Relaxed surfaces of Ti4BN2 (Cmcm)

Miller indices refer to the conventional cell with roughly a = 3.1 Å, b = 9.9 Å, c = 10.2 Å. A slab's termination, or an adsorbate's site, needn't be the most stable one. Unless it was free, the lattice is the bulk crystal's, which may come from another functional.

A (132) slab (12 B, 24 N and 48 Ti atoms), relaxed in r2SCAN+rVV10:
84
Lattice="6.7169 0 0 -2.5862 11.1301 0 0 0 26.6514" pbc="T T F"
Ti 1.774 7.41 7.487
N -0.069 8.016 7.832
Ti 1.23 0.396 7.9
B 3.299 0.696 7.959
N 0.564 2.258 8.041
Ti 5.247 1.685 8.226
N 4.596 3.56 8.251
Ti 4.632 8.401 8.304
Ti 2.584 2.834 8.361
Ti -0.118 4.109 8.385
B 1.804 5.543 8.605
Ti 3.997 5.465 8.611
N 2.562 8.849 8.582
Ti 0.606 9.414 8.996
Ti -0.113 6.63 9.401
N 4.583 7.027 9.784
B -1.341 10.475 9.816
Ti 3.152 10.459 9.796
Ti 3.187 0.723 10.186
N 5.223 1.311 10.202
Ti 0.507 1.998 10.288
Ti 2.544 7.523 10.264
N 2.534 2.657 10.366
Ti 4.543 3.235 10.409
B -0.25 4.567 10.619
Ti 1.976 4.619 10.63
N 0.547 8.072 10.683
Ti -1.445 8.466 11.103
Ti 4.547 5.746 11.447
N 2.533 6.141 11.868
Ti 1.127 9.592 11.925
B 3.335 9.604 11.877
N 3.145 0.407 12.25
Ti -1.451 10.962 12.198
Ti 5.177 1.062 12.286
Ti 0.526 6.672 12.314
N 0.473 1.756 12.391
Ti 2.483 2.336 12.421
Ti -0.083 3.713 12.665
B 4.416 3.734 12.711
N -1.499 7.161 12.753
Ti 3.204 7.573 13.148
Ti 2.489 4.838 13.504
N 0.476 5.25 13.898
B 1.277 8.677 13.94
Ti -0.941 8.698 13.986
Ti 3.21 10.075 14.23
Ti 5.167 5.739 14.337
N -1.497 10.655 14.26
Ti 3.103 0.218 14.365
N 5.135 0.874 14.402
Ti 0.427 1.449 14.453
Ti 4.566 2.819 14.726
B 2.358 2.807 14.774
N 3.16 6.269 14.784
Ti 1.146 6.665 15.204
Ti 0.422 3.945 15.548
N 5.146 4.339 15.968
B -0.773 7.844 16.032
Ti 3.717 7.792 16.022
Ti 1.15 9.176 16.242
N 3.159 9.754 16.285
Ti 3.149 4.888 16.388
Ti -1.531 10.413 16.363
N 0.47 11.1 16.45
Ti 5.092 0.558 16.465
B 0.317 1.936 16.836
Ti 2.541 1.952 16.855
N 1.11 5.384 16.867
Ti -0.91 5.781 17.251
Ti 5.087 2.997 17.656
Ti 1.696 6.946 18.04
B 3.889 6.868 18.047
N 3.131 3.562 18.07
Ti 1.061 4.01 18.348
Ti -0.906 8.301 18.266
Ti 3.11 9.577 18.291
N 1.097 8.851 18.4
Ti 0.446 10.726 18.426
N -1.587 10.153 18.61
B 4.981 0.585 18.692
Ti 0.333 0.884 18.752
N -0.955 4.395 18.82
Ti 3.919 5.001 19.165

A (023) slab (8 B, 16 N and 32 Ti atoms), relaxed in r2SCAN+rVV10 with the first 23 atoms held:
56
Lattice="3.0412 0 0 1.5206 17.9644 0 0 0 25.576" pbc="T T F"
Ti 1.521 9.318 11.01
N 3.041 10.71 11.318
N 3.041 1.903 11.439
B 3.041 7.537 11.444
Ti 1.521 12.178 11.547
N 1.521 4.489 11.656
B 3.041 16.819 11.651
N 3.041 13.646 11.776
Ti 1.521 15.038 12.085
Ti 3.041 0.191 12.571
Ti 1.521 2.686 12.63
Ti 3.041 5.226 12.946
Ti 1.521 7.765 13.263
Ti 3.041 10.26 13.321
Ti 3.041 13.377 13.808
N 1.521 14.769 14.116
N 1.521 5.962 14.237
B 1.521 11.596 14.242
Ti 3.041 16.237 14.345
B 3.041 2.914 14.449
N 3.041 8.549 14.454
N 1.521 17.705 14.574
Ti 1.521 1.133 14.883
Ti 1.521 14.957 7.575
Ti 3.041 17.575 7.641
Ti 3.041 2.203 7.769
Ti 3.041 5.296 8.246
N 1.521 6.611 8.418
N 3.041 15.764 8.619
N 3.041 0.439 8.763
B 1.521 3.427 8.762
N 1.521 9.54 8.941
Ti 3.041 8.06 8.961
B 1.521 12.694 9.093
Ti 3.041 10.95 9.229
Ti 3.041 14.07 9.827
Ti 1.521 16.607 9.811
Ti 1.521 1.232 10.078
Ti 3.041 3.706 10.468
Ti 1.521 6.178 10.525
Ti 1.521 4.273 15.37
Ti 3.041 6.744 15.427
Ti 1.521 9.217 15.794
Ti 3.041 11.828 16.07
Ti 1.521 14.329 16.194
B 3.041 15.821 16.616
Ti 1.521 17.487 16.634
Ti 3.041 2.401 16.933
N 1.521 0.931 16.95
B 1.521 7.031 17.132
N 3.041 10.034 17.079
N 1.521 12.498 17.193
N 1.521 3.849 17.478
Ti 3.041 5.16 17.646
Ti 3.041 8.277 18.099
Ti 1.521 10.825 18.159

A (133) slab (12 B, 24 N and 48 Ti atoms), relaxed in r2SCAN+rVV10 with the first 33 atoms held:
84
Lattice="6.7169 0 0 -0.5209 12.1981 0 0 0 25.765" pbc="T T F"
Ti 1.453 6.791 10.94
B 5.946 6.783 10.952
Ti 2.065 9.747 11.082
Ti 3.199 0.505 11.223
B 5.422 0.513 11.211
N 0.05 10.172 11.608
Ti 0.634 1.815 11.722
N 2.636 2.383 11.834
Ti 4.018 7.769 11.943
Ti 4.652 3.035 12.014
Ti 4.765 10.5 12.086
N -0.05 3.688 12.195
Ti 1.952 4.256 12.307
N 2.015 8.097 12.42
B 3.881 5.557 12.818
Ti 6.104 5.565 12.806
Ti 0 8.522 12.947
Ti 0.613 11.478 13.089
B 2.836 11.486 13.077
N 4.702 8.947 13.474
Ti 5.286 0.589 13.588
N 0.571 1.157 13.699
Ti 1.952 6.543 13.809
Ti 2.586 1.81 13.88
Ti 2.699 9.275 13.951
N 4.601 2.462 14.061
Ti -0.113 3.03 14.172
N -0.05 6.871 14.286
B 1.816 4.332 14.683
Ti 4.039 4.34 14.671
Ti 4.652 7.296 14.813
B 0.771 10.261 14.943
Ti 5.264 10.253 14.955
Ti 0.748 3.054 7.538
Ti 6.582 0.119 7.639
B 2.796 3.38 7.643
N 4.717 0.376 7.983
N 0.054 4.885 8
Ti 4.743 4.3 8.092
Ti 2.777 0.755 8.235
Ti 1.291 10.122 8.267
Ti 2.072 5.424 8.399
N 4.095 6.145 8.425
Ti 6.096 6.67 8.648
N 6.126 10.622 8.672
Ti 3.507 7.96 9.123
B 1.301 8.056 9.075
B 0.772 1.711 9.263
Ti 4.148 11.045 9.29
Ti 5.244 1.759 9.38
N 2.102 11.382 9.658
Ti 2.677 3.016 9.847
N 4.698 3.632 9.993
Ti 6.077 9.018 10.045
Ti -0.006 4.275 10.169
Ti 0.155 11.755 10.239
N 2.018 4.906 10.341
Ti 4.025 5.482 10.494
N 4.072 9.309 10.532
N 2.649 7.719 15.38
Ti 2.689 11.561 15.401
N 4.7 12.133 15.547
Ti 0.518 0.609 15.726
Ti -0.099 5.3 15.684
Ti 0.645 8.066 15.81
N 2.528 1.23 15.913
Ti 4.531 1.81 16.031
N 4.67 5.645 16.281
B 6.429 2.929 16.46
Ti 1.923 3.119 16.57
Ti 2.522 6.024 16.744
B 5.429 8.999 16.803
Ti 3.23 9.076 16.777
N 0.546 6.497 17.115
Ti 0.643 10.394 17.236
N 2.638 10.9 17.468
Ti 4.664 11.63 17.495
Ti 4.466 4.022 17.59
Ti 5.475 6.976 17.606
Ti 2.534 0.554 17.813
N 2.656 4.398 17.788
N -0.036 12.172 17.884
B 4.511 1.457 18.277
Ti 6.558 1.798 18.302

A (012) slab (10 B, 20 N and 40 Ti atoms), relaxed in r2SCAN+rVV10 with the first 28 atoms held:
70
Lattice="3.0412 0 0 0 22.2008 0 0 0 26.5092" pbc="T T F"
B 0 4.315 11.402
Ti 1.521 15.84 11.622
Ti 1.521 18.993 11.712
N 0 20.413 11.842
N 0 1.183 11.927
Ti 0 8.239 11.891
Ti 1.521 10.798 11.884
Ti 0 13.357 11.878
Ti 1.521 21.898 11.884
Ti 1.521 2.602 12.057
Ti 1.521 5.756 12.147
B 0 17.281 12.367
N 1.521 14.284 12.961
N 0 11.691 13.072
B 1.521 8.695 13.666
Ti 0 20.22 13.886
Ti 0 1.172 13.976
N 1.521 2.592 14.106
Ti 0 4.077 14.149
Ti 0 15.178 14.149
Ti 1.521 17.737 14.143
N 1.521 5.562 14.191
Ti 1.521 12.618 14.155
Ti 0 6.982 14.321
Ti 0 10.136 14.411
B 1.521 21.66 14.631
N 0 18.664 15.226
N 1.521 16.071 15.336
Ti 0 4.57 7.569
N 1.521 5.526 8.381
N 0 2.98 8.592
Ti 0 11.511 9.433
Ti 0 14.651 9.478
N 1.521 15.974 9.477
Ti 1.521 8.987 9.61
N 1.521 18.929 9.633
B 1.521 22 9.596
Ti 1.521 3.794 9.666
Ti 0 6.303 9.68
Ti 0 1.323 9.801
Ti 0 17.478 9.835
Ti 0 20.359 9.772
B 1.521 12.871 10.223
N 0 9.894 10.654
N 1.521 7.336 10.786
B 0 13.093 15.964
Ti 1.521 2.383 16.084
Ti 1.521 5.479 16.297
N 0 6.977 16.376
Ti 1.521 8.471 16.42
Ti 0 17.006 16.417
Ti 0 22.104 16.434
N 0 9.971 16.48
Ti 1.521 19.507 16.491
Ti 1.521 11.4 16.575
B 0 3.824 16.728
Ti 1.521 14.556 16.683
N 1.521 0.893 17.519
N 0 20.46 17.702
B 1.521 17.503 18.07
Ti 0 1.872 18.422
Ti 0 6.919 18.376
Ti 0 10.014 18.52
Ti 0 12.899 18.466
B 1.521 8.343 18.704
N 1.521 11.438 18.662
Ti 1.521 21.427 18.71
N 1.521 14.399 18.829
Ti 0 15.722 18.83
Ti 0 18.84 18.906

A (136) slab (16 B, 32 N and 64 Ti atoms), relaxed in r2SCAN+rVV10:
112
Lattice="6.7169 0 0 -1.0417 16.8325 0 0 0 25.5922" pbc="T T F"
Ti 4.85 3.89 7.519
N 1.462 15.116 7.539
N -0.01 4.482 7.772
Ti 5.345 0.93 7.911
Ti -0.33 15.517 7.899
B 0.705 1.149 8.054
Ti 1.92 4.86 8.238
Ti 3.381 11.093 8.267
Ti 1.44 13.379 8.314
N 4.034 5.412 8.426
Ti 5.537 8.872 8.372
N -0.517 13.541 8.647
Ti 2.68 1.973 8.721
B 3.49 9.034 8.653
N 1.474 11.294 8.715
Ti 6.014 5.894 8.918
N 4.728 2.524 8.967
Ti 2.194 16.026 9.106
Ti 4.269 13.66 9.243
B 4.424 16.137 9.308
Ti 0.021 3.031 9.382
Ti -0.476 11.583 9.446
Ti 1.454 9.351 9.527
B 1.284 6.974 9.632
Ti 3.504 7.026 9.59
N 2.021 3.605 9.785
N 4.161 11.751 10.005
Ti 0.651 0.258 10.122
Ti 4.024 4.095 10.131
N -0.578 9.518 10.108
N 2.652 0.762 10.378
B 2.289 14.26 10.458
Ti 2.173 11.908 10.623
Ti 0.056 14.266 10.568
Ti 4.684 1.28 10.727
Ti 4.127 9.75 10.763
Ti 6.097 7.578 10.925
Ti 1.454 5.217 11.031
B 5.954 5.2 11.077
N -0.03 1.874 11.181
N 2.095 9.942 11.367
Ti 4.237 15.318 11.435
Ti 1.971 2.369 11.451
N 4.074 7.726 11.474
N -0.467 15.815 11.761
Ti 0.114 10.109 11.938
B 0.226 12.46 11.852
Ti 4.721 12.475 11.872
Ti 2.065 7.944 12.111
Ti 1.564 16.352 12.091
Ti 4.035 5.804 12.26
B 3.89 3.421 12.379
Ti 6.116 3.433 12.374
N 4.618 0.1 12.511
Ti 6.615 0.587 12.832
N 2.022 5.942 12.84
N 0.043 8.185 12.752
Ti 2.167 13.54 12.761
N 4.164 14.027 13.081
Ti 2.666 10.695 13.218
B 4.892 10.706 13.214
Ti 4.747 8.323 13.332
Ti 0 6.183 13.481
Ti -0.54 14.607 13.502
B 1.84 1.667 13.74
Ti 4.062 1.652 13.72
Ti 1.951 4.018 13.654
N 1.491 15.145 13.831
N 4.708 6.401 14.118
Ti 0.095 11.758 14.141
N -0.03 4.185 14.225
Ti 3.503 15.641 14.158
N 2.096 12.253 14.411
B 2.828 8.927 14.515
Ti 0.612 8.91 14.561
Ti 2.686 6.55 14.667
Ti 4.656 4.377 14.83
Ti 4.098 12.847 14.865
Ti -0.107 2.219 14.969
Ti 0.968 16.694 15.024
B 5.451 16.699 15.134
N -0.587 13.365 15.214
N 2.643 4.609 15.485
Ti 4.759 10.032 15.461
Ti 1.414 13.869 15.47
N 4.622 2.376 15.587
N 0.044 10.522 15.807
Ti 5.279 7.101 16.002
B 0.781 7.153 15.96
Ti 2.541 2.544 16.146
Ti 0.612 4.776 16.065
Ti 2.044 11.096 16.21
Ti 4.513 0.467 16.35
B 3.317 14.822 16.284
Ti 5.547 14.934 16.486
N 4.055 11.603 16.626
Ti 2.769 8.233 16.674
N 2.582 0.586 16.946
N 0.591 2.833 16.877
B 5.292 5.093 16.939
Ti -0.614 12.154 16.871
Ti 3.245 5.255 17.22
N 4.749 8.715 17.166
Ti 0.625 0.748 17.278
Ti 5.401 3.034 17.325
Ti 0.145 9.267 17.354
B 1.361 12.978 17.538
Ti 3.437 13.198 17.681
Ti 1.354 15.443 17.693
N 2.075 9.645 17.82
Ti 3.932 10.237 18.073
N -0.438 15.844 18.053

A (012) slab (10 B, 20 N and 40 Ti atoms), relaxed in r2SCAN+rVV10 with the first 28 atoms held:
70
Lattice="3.0412 0 0 0 22.2008 0 0 0 26.5464" pbc="T T F"
N 0 2.932 11.064
B 1.521 22.136 11.659
Ti 0 11.46 11.878
Ti 0 14.614 11.968
Ti 1.521 3.859 12.147
Ti 0 6.418 12.141
Ti 1.521 8.977 12.135
N 1.521 16.034 12.099
Ti 0 17.519 12.141
N 1.521 19.004 12.183
Ti 0 20.424 12.314
Ti 0 1.376 12.404
B 1.521 12.901 12.623
N 0 9.905 13.218
N 1.521 7.311 13.328
B 0 4.315 13.923
Ti 1.521 15.84 14.143
Ti 1.521 18.993 14.233
N 0 1.183 14.448
Ti 0 8.239 14.411
Ti 1.521 10.798 14.405
Ti 0 13.357 14.399
N 0 20.413 14.363
Ti 1.521 21.898 14.405
Ti 1.521 2.602 14.578
Ti 1.521 5.756 14.668
B 0 17.281 14.887
N 1.521 14.284 15.482
Ti 0 2.745 7.415
Ti 0 5.862 7.467
N 1.521 7.186 7.472
N 1.521 10.166 7.613
Ti 1.521 0.211 7.672
Ti 0 8.665 7.833
Ti 0 11.46 7.836
B 1.521 4.087 8.233
N 0 1.132 8.646
N 1.521 20.879 8.843
Ti 1.521 7.039 9.619
Ti 1.521 10.194 9.744
Ti 1.521 2.104 9.818
N 0 11.642 9.807
B 0 17.675 9.837
Ti 0 4.596 9.878
Ti 1.521 13.195 9.878
N 0 14.601 9.866
Ti 0 21.685 9.874
Ti 1.521 16.048 10.031
Ti 1.521 19.203 10.074
B 0 8.482 10.352
N 1.521 5.519 10.976
N 0 11.675 15.614
B 1.521 8.753 16.066
Ti 0 20.276 16.345
Ti 0 4.113 16.452
Ti 0 1.218 16.55
N 1.521 2.649 16.658
Ti 1.521 12.646 16.722
Ti 0 15.215 16.695
Ti 1.521 17.791 16.669
N 1.521 5.624 16.81
Ti 0 6.95 16.813
Ti 0 10.104 16.854
B 1.521 21.717 16.907
N 0 18.764 17.751
N 1.521 16.149 17.919
B 0 13.424 18.157
Ti 1.521 19.71 18.687
Ti 0 17.118 18.942
Ti 1.521 14.534 19.13

A (025) slab (12 B, 24 N and 48 Ti atoms), relaxed in r2SCAN+rVV10 with the first 37 atoms held:
84
Lattice="3.0412 0 0 1.5206 26.6767 0 0 0 28.0436" pbc="T T F"
Ti 1.521 15.83 11.739
N 1.521 24.397 11.826
N 3.041 11.255 11.907
Ti 1.521 12.681 11.916
Ti 1.521 9.771 11.991
Ti 1.521 6.862 12.065
N 3.041 8.288 12.075
Ti 1.521 3.713 12.243
N 3.041 21.822 12.156
Ti 3.041 1.261 12.71
B 3.041 5.212 12.863
Ti 3.041 25.388 12.933
B 1.521 18.887 13.003
Ti 1.521 22.838 13.156
Ti 3.041 20.386 13.623
N 1.521 2.277 13.71
N 1.521 15.811 13.791
Ti 3.041 17.237 13.801
Ti 3.041 11.418 13.95
Ti 3.041 14.328 13.875
N 1.521 12.844 13.959
N 1.521 26.379 14.04
Ti 3.041 8.269 14.128
Ti 1.521 5.817 14.594
B 1.521 9.768 14.748
Ti 3.041 3.267 14.817
B 3.041 23.443 14.887
Ti 1.521 0.718 15.041
Ti 1.521 24.942 15.507
N 3.041 6.833 15.594
N 3.041 20.367 15.676
Ti 1.521 21.793 15.685
Ti 1.521 15.974 15.834
N 3.041 17.4 15.844
Ti 1.521 18.884 15.76
N 1.521 4.258 15.925
Ti 1.521 12.825 16.012
B 3.041 5.113 7.818
Ti 1.521 6.547 8.027
N 3.041 2.041 8.12
Ti 1.521 3.462 8.14
N 1.521 25.755 8.2
Ti 3.041 24.44 8.313
Ti 1.521 0.601 8.437
Ti 3.041 21.316 8.534
Ti 1.521 18.81 9.018
B 1.521 22.731 9.225
B 1.521 9.754 9.654
Ti 3.041 11.197 9.907
N 3.041 19.815 9.903
N 1.521 6.667 10.017
Ti 3.041 8.157 10.03
Ti 3.041 5.183 10.116
Ti 3.041 2.257 10.198
N 1.521 3.68 10.168
N 1.521 17.385 10.324
Ti 1.521 25.789 10.353
Ti 3.041 23.376 10.826
B 1.521 0.622 10.954
Ti 1.521 20.888 10.984
Ti 3.041 18.279 11.268
B 3.041 14.278 11.542
Ti 3.041 10.415 16.482
B 3.041 14.327 16.586
B 3.041 1.343 16.651
Ti 1.521 7.925 16.652
Ti 3.041 5.262 16.901
Ti 1.521 2.773 17.31
Ti 3.041 23.454 17.426
N 1.521 11.402 17.518
Ti 3.041 26.307 17.542
N 1.521 24.986 17.655
Ti 3.041 17.435 17.835
Ti 3.041 20.58 17.766
N 1.521 22.016 17.754
N 3.041 8.795 17.868
Ti 1.521 14.963 18.332
B 1.521 18.919 18.252
Ti 3.041 12.443 18.629
Ti 1.521 9.802 18.717
N 3.041 16.024 19.331
N 1.521 13.401 19.777
Ti 1.521 16.967 20.243
Ti 3.041 14.458 20.609

A (133) slab (12 B, 24 N and 48 Ti atoms), relaxed in r2SCAN+rVV10 with the first 33 atoms held:
84
Lattice="6.7169 0 0 -0.5209 12.1981 0 0 0 26.2919" pbc="T T F"
Ti -0.113 11.552 10.968
N 0.471 3.195 11.082
B 2.336 0.655 11.479
Ti 4.56 0.663 11.467
Ti 5.172 3.62 11.608
B 1.292 6.584 11.738
Ti 5.785 6.576 11.75
N 3.157 4.045 12.135
Ti 3.22 7.885 12.249
N 5.223 8.454 12.36
Ti 0.408 1.641 12.47
Ti 0.521 9.106 12.541
Ti 1.155 4.373 12.613
N 2.536 9.758 12.722
Ti 4.539 10.327 12.833
N 5.122 1.969 12.947
B -0.25 11.628 13.345
Ti 1.973 11.636 13.332
Ti 3.107 2.394 13.474
Ti 3.72 5.351 13.616
B 5.943 5.359 13.604
N 1.092 2.819 14.001
Ti 1.155 6.66 14.115
N 3.157 7.228 14.226
Ti 5.059 0.416 14.336
Ti 5.172 7.88 14.407
Ti 5.806 3.147 14.478
N 0.471 8.533 14.588
Ti 2.473 9.101 14.699
N 3.057 0.744 14.813
Ti -0.092 10.41 15.198
B 4.402 10.402 15.21
Ti 1.042 1.169 15.34
N 4.312 5.591 7.534
Ti 3.323 9.16 8.073
Ti 2.522 6.108 8.17
B 5.379 9.454 8.16
N 0.585 6.445 8.512
N 2.646 10.967 8.519
Ti 5.354 6.783 8.648
Ti 0.613 10.377 8.606
Ti 4.371 4.093 8.727
N 0.491 0.032 8.935
Ti 4.659 11.513 8.919
Ti 2.501 0.551 9.171
N 2.499 4.473 9.257
B 4.422 1.909 9.588
Ti 6.628 1.842 9.653
B 3.375 7.77 9.776
Ti 0.542 4.939 9.858
Ti 1.123 7.826 9.867
N 5.202 5.26 10.186
Ti 5.268 9.086 10.367
N 0.573 9.7 10.51
Ti 2.475 2.88 10.584
Ti 2.578 10.362 10.695
Ti 3.257 5.631 10.808
N 4.607 10.973 10.861
Ti 1.645 4.115 15.496
B 3.875 4.164 15.497
N 5.757 1.6 15.913
Ti 5.793 5.443 15.934
N 1.089 5.999 16.073
Ti 2.485 11.35 16.225
Ti 3.75 1.933 16.343
Ti 3.094 6.683 16.252
N 5.107 7.317 16.429
Ti 0.407 7.876 16.541
N 0.538 11.712 16.819
B 2.31 9.039 16.981
Ti 4.53 9.17 17.043
Ti 5.133 12.1 17.151
Ti 6.339 2.984 17.301
B 1.825 2.859 17.355
N 3.7 0.336 17.639
Ti 3.739 4.283 17.78
N 5.74 4.8 18.008
Ti 1.033 5.546 18.038
Ti 1.891 0.811 18.139
Ti 0.368 10.02 18.062
Ti 5.094 6.678 18.335
N 3.056 6.065 18.419
B 0.338 7.64 18.788
Ti 2.421 7.903 18.824
